Relaxed structures: AuCr4GaS8

One point defect at a time was put into AuCr4GaS8: S vacancy (next to 1 Au and 3 Cr); Cr vacancy. The perfect cell has 28 atoms. Its lattice was held, and the atoms relaxed.

AuCr4GaS8 (F-43m), spin-polarized, not the ground state, relaxed in r2SCAN:
{"group": "F-43m", "cell": {"a": 10.08}, "sites": [["Au", "4a", 0, 0, 0], ["Cr", "16e", 0.1284, 0.1284, 0.3716], ["Ga", "4d", 0.25, 0.25, 0.75], ["S", "16e", 0.1168, 0.1168, 0.6168], ["S", "16e", 0.1384, 0.1384, 0.1384]]}

AuCr4GaS8 (F-43m), spin-polarized, not the ground state, relaxed in r2SCAN+rVV10:
{"group": "F-43m", "cell": {"a": 10.043}, "sites": [["Au", "4a", 0, 0, 0], ["Cr", "16e", 0.1283, 0.1283, 0.6283], ["Ga", "4c", 0.25, 0.25, 0.25], ["S", "16e", 0.1168, 0.1168, 0.3832], ["S", "16e", 0.1382, 0.1382, 0.8618]]}

A neutral S vacancy (next to 1 Au and 3 Cr) in AuCr4GaS8 (F-43m), 28-atom cell, spin-polarized, not the ground state, relaxed in r2SCAN:
27
Lattice="0 5.04 -5.04 0 5.04 5.04 10.08 0 0" pbc="T T T"
S 3.865 3.871 -3.871
Cr 6.335 3.785 -3.785
S 8.689 3.66 -3.66
S 1.417 6.407 -3.599
Ga 2.496 2.544 -2.544
S 8.688 1.398 -1.398
S 6.429 3.672 -1.443
S 1.417 8.639 -1.367
Cr 6.328 1.317 -1.317
Cr 8.785 3.753 -1.306
Cr 1.206 6.312 -1.272
S 3.875 1.241 -1.241
S 1.177 3.861 -1.161
S 8.843 6.212 -1.172
Au 0.031 0.015 -0.015
Au 5.227 4.816 0.224
S 6.204 1.194 1.163
Cr 3.744 1.277 1.206
S 8.899 3.869 1.171
S 1.177 6.201 1.179
Cr 1.275 3.722 1.318
Cr 8.785 6.346 1.287
S 3.616 3.607 1.433
S 6.429 6.483 1.368
Ga 7.551 2.531 2.509
Cr 3.744 3.834 3.763
S 6.204 3.877 3.846

A neutral S vacancy (next to 1 Au and 3 Cr) in AuCr4GaS8 (F-43m), 28-atom cell, spin-polarized, not the ground state, relaxed in PBEsol:
27
Lattice="0 4.9745 -4.9745 0 4.9745 4.9745 9.949 0 0" pbc="T T T"
S 3.824 3.836 -3.836
Cr 6.239 3.74 -3.74
S 8.566 3.608 -3.608
S 1.395 6.333 -3.566
Ga 2.453 2.499 -2.499
S 8.572 1.386 -1.386
S 6.351 3.609 -1.427
S 1.395 8.541 -1.358
Cr 6.243 1.279 -1.279
Cr 8.682 3.713 -1.285
Cr 1.201 6.247 -1.272
S 3.836 1.149 -1.149
S 1.149 3.847 -1.128
S 8.8 6.119 -1.144
Au 0.008 0.011 -0.011
Au 5.161 4.77 0.205
S 6.095 1.16 1.14
S 8.81 3.845 1.13
S 1.149 6.103 1.128
Cr 3.688 1.264 1.205
Cr 1.252 3.691 1.283
Cr 8.682 6.259 1.261
S 3.568 3.563 1.412
S 6.351 6.402 1.365
Ga 7.463 2.506 2.468
Cr 3.688 3.77 3.71
S 6.095 3.835 3.815

A neutral S vacancy (next to 1 Au and 3 Cr) in AuCr4GaS8 (F-43m), 28-atom cell, spin-polarized, not the ground state, relaxed in r2SCAN+rVV10:
27
Lattice="0 5.0213 -5.0213 0 5.0213 5.0213 10.0426 0 0" pbc="T T T"
S 3.852 3.853 -3.853
Cr 6.313 3.774 -3.774
S 8.66 3.648 -3.648
S 1.41 6.379 -3.586
Ga 2.488 2.529 -2.529
S 8.655 1.393 -1.393
S 6.4 3.664 -1.438
S 1.41 8.608 -1.358
Cr 6.301 1.31 -1.31
Cr 8.755 3.743 -1.3
Cr 1.212 6.286 -1.265
S 3.858 1.224 -1.224
S 1.175 3.845 -1.154
S 8.824 6.19 -1.168
Au 0.027 0.017 -0.017
Au 5.182 4.82 0.201
S 6.182 1.191 1.158
Cr 3.733 1.269 1.212
S 8.867 3.857 1.164
S 1.175 6.175 1.177
Cr 1.268 3.708 1.313
Cr 8.755 6.321 1.278
S 3.603 3.597 1.425
S 6.4 6.459 1.357
Ga 7.528 2.522 2.499
Cr 3.733 3.809 3.753
S 6.182 3.864 3.83

A neutral Cr vacancy in AuCr4GaS8 (F-43m), 28-atom cell, spin-polarized, not the ground state, relaxed in r2SCAN:
27
Lattice="0 5.04 -5.04 0 5.04 5.04 10.08 0 0" pbc="T T T"
Au 10.001 5.016 -5.016
S 3.862 3.851 -3.851
S 6.225 6.195 -3.876
Cr 3.794 6.29 -3.758
S 8.817 3.599 -3.599
Ga 2.494 2.582 -2.582
S 8.714 1.413 -1.413
S 3.624 6.421 -1.381
Cr 6.337 1.286 -1.286
S 6.485 3.592 -1.251
Cr 8.755 3.772 -1.318
Cr 1.257 6.342 -1.302
S 3.868 1.189 -1.189
S 1.155 3.876 -1.166
S 8.852 6.254 -1.214
Cr 3.794 8.798 -1.25
S 6.225 8.916 -1.155
Au 5.08 5.06 -0.02
S 8.931 3.893 1.147
S 1.155 6.206 1.164
Cr 1.298 3.753 1.287
Cr 8.755 6.358 1.268
S 1.395 1.399 1.385
S 3.653 3.634 1.406
S 6.485 6.291 1.448
Ga 7.419 2.613 2.427
S 1.395 3.655 3.641

A neutral Cr vacancy in AuCr4GaS8 (F-43m), 28-atom cell, spin-polarized, not the ground state, relaxed in PBEsol:
27
Lattice="0 4.9745 -4.9745 0 4.9745 4.9745 9.949 0 0" pbc="T T T"
Au 9.904 4.969 -4.969
S 3.835 3.814 -3.814
S 6.129 6.085 -3.843
Cr 3.753 6.2 -3.713
S 8.717 3.549 -3.549
Ga 2.448 2.548 -2.548
S 8.591 1.398 -1.398
S 3.578 6.341 -1.366
Cr 6.249 1.277 -1.277
Cr 8.626 3.726 -1.318
Cr 1.24 6.253 -1.278
S 3.829 1.162 -1.162
S 6.407 3.535 -1.234
S 8.743 6.166 -1.191
Cr 3.753 8.687 -1.225
S 1.117 3.838 -1.129
S 6.129 8.817 -1.11
Au 4.998 4.982 -0.008
S 8.832 3.866 1.109
S 1.117 6.103 1.136
Cr 8.626 6.292 1.248
Cr 1.284 3.701 1.274
S 1.389 1.382 1.375
S 3.604 3.574 1.401
S 6.407 6.209 1.44
Ga 7.32 2.59 2.384
S 1.389 3.6 3.593

A neutral Cr vacancy in AuCr4GaS8 (F-43m), 28-atom cell, spin-polarized, not the ground state, relaxed in r2SCAN+rVV10:
27
Lattice="0 5.0213 -5.0213 0 5.0213 5.0213 10.0426 0 0" pbc="T T T"
Au 9.965 5.001 -5.001
S 6.208 6.159 -3.857
S 3.866 3.83 -3.83
Cr 3.784 6.261 -3.743
S 8.771 3.594 -3.594
Ga 2.486 2.57 -2.57
S 8.683 1.409 -1.409
S 3.61 6.394 -1.373
Cr 6.312 1.278 -1.278
S 6.454 3.581 -1.255
Cr 8.719 3.762 -1.317
Cr 1.251 6.317 -1.296
S 3.852 1.183 -1.183
S 1.15 3.861 -1.164
S 8.817 6.234 -1.213
Cr 3.784 8.764 -1.24
S 6.208 8.878 -1.138
Au 5.059 5.041 -0.019
S 8.896 3.88 1.142
S 1.15 6.185 1.16
Cr 1.293 3.74 1.281
Cr 8.719 6.338 1.259
S 1.391 1.391 1.377
S 3.644 3.62 1.401
S 6.454 6.276 1.44
Ga 7.393 2.604 2.417
S 1.391 3.644 3.63
